Relaxed surfaces of BiAs5Ta6O30 (P-4)

Miller indices refer to the conventional cell with roughly a = 6.6 Å, c = 11.8 Å. A slab's termination, or an adsorbate's site, needn't be the most stable one. Unless it was free, the lattice is the bulk crystal's, which may come from another functional.

A (001) slab (5 As, 1 Bi, 30 O and 6 Ta atoms), relaxed in r2SCAN+rVV10:
42
Lattice="6.6032 0 0 0 6.6032 0 0 0 28.6507" pbc="T T F"
O 0 3.302 7.238
Ta 0 3.302 8.942
O 6.264 1.322 9.211
O 1.978 2.969 9.215
O 4.625 3.634 9.215
O 0.339 5.282 9.211
As 0 0 10.151
As 3.302 3.302 10.157
O 1.395 0.318 11.086
O 3.604 1.909 11.096
O 2.999 4.694 11.096
O 5.208 6.285 11.086
O 0 3.302 11.278
Ta 3.302 0 11.526
Ta 0 3.302 13.043
O 6.024 1.438 13.135
O 0.579 5.165 13.135
O 3.302 0 13.297
O 1.959 2.839 13.394
O 4.644 3.765 13.394
Bi 0 0 14.325
As 3.302 3.302 14.325
O 3.765 1.959 15.257
O 2.839 4.644 15.257
O 0 3.302 15.353
O 1.438 0.579 15.516
O 5.165 6.024 15.516
Ta 3.302 0 15.608
Ta 0 3.302 17.125
O 3.302 0 17.373
O 6.285 1.395 17.565
O 1.909 2.999 17.554
O 4.694 3.604 17.554
O 0.318 5.208 17.565
As 0 0 18.5
As 3.302 3.302 18.494
O 1.322 0.339 19.44
O 3.634 1.978 19.435
O 2.969 4.625 19.435
O 5.282 6.264 19.44
Ta 3.302 0 19.709
O 3.302 0 21.413

A (001) slab (10 As, 2 Bi, 60 O and 12 Ta atoms), relaxed in r2SCAN+rVV10 with the first 48 atoms held:
84
Lattice="6.6032 0 0 0 6.6032 0 0 0 40.4802" pbc="T T F"
O 1.952 2.811 13.423
O 4.652 3.793 13.423
Bi 0 0 14.325
As 3.302 3.302 14.325
O 3.793 1.952 15.227
O 2.811 4.652 15.227
O 0 3.302 15.336
Ta 3.302 0 15.459
O 1.463 0.622 15.457
O 5.14 5.981 15.457
Ta 0 3.302 17.176
O 3.302 0 17.292
O 6.229 1.342 17.328
O 1.957 2.949 17.331
O 4.646 3.654 17.331
O 0.374 5.262 17.328
As 0 0 18.275
As 3.302 3.302 18.275
O 1.343 0.358 19.214
O 3.651 1.956 19.215
O 2.952 4.647 19.215
O 5.26 6.246 19.214
O 0 3.302 19.28
Ta 3.302 0 19.362
Ta 0 3.302 21.118
O 3.302 0 21.201
O 6.246 1.343 21.267
O 1.956 2.952 21.265
O 4.647 3.651 21.265
O 0.358 5.26 21.267
As 0 0 22.206
As 3.302 3.302 22.206
O 3.654 1.957 23.15
O 2.949 4.646 23.15
O 1.342 0.374 23.153
O 0 3.302 23.188
O 5.262 6.229 23.153
Ta 3.302 0 23.304
O 5.981 1.463 25.023
Ta 0 3.302 25.021
O 0.622 5.14 25.023
O 3.302 0 25.144
O 1.952 2.811 25.253
O 4.652 3.793 25.253
Bi 0 0 26.155
As 3.302 3.302 26.155
O 3.793 1.952 27.057
O 2.811 4.652 27.057
O 0 3.302 7.285
Ta 0 3.302 8.99
O 6.252 1.321 9.232
O 1.981 2.957 9.237
O 4.622 3.646 9.237
O 0.352 5.283 9.232
As 0 0 10.166
As 3.302 3.302 10.174
O 1.405 0.329 11.085
O 3.613 1.906 11.11
O 2.99 4.697 11.11
O 5.198 6.274 11.085
O 0 3.302 11.327
Ta 3.302 0 11.517
O 6.01 1.428 13.124
Ta 0 3.302 13.113
O 0.593 5.175 13.124
O 3.302 0 13.299
O 0 3.302 27.181
Ta 3.302 0 27.368
O 1.428 0.593 27.356
O 5.175 6.01 27.356
Ta 0 3.302 28.963
O 3.302 0 29.153
O 6.274 1.405 29.395
O 1.906 2.99 29.371
O 4.697 3.613 29.371
O 0.329 5.198 29.395
As 0 0 30.315
As 3.302 3.302 30.306
O 1.321 0.352 31.248
O 3.646 1.981 31.244
O 2.957 4.622 31.244
O 5.283 6.252 31.248
Ta 3.302 0 31.49
O 3.302 0 33.195
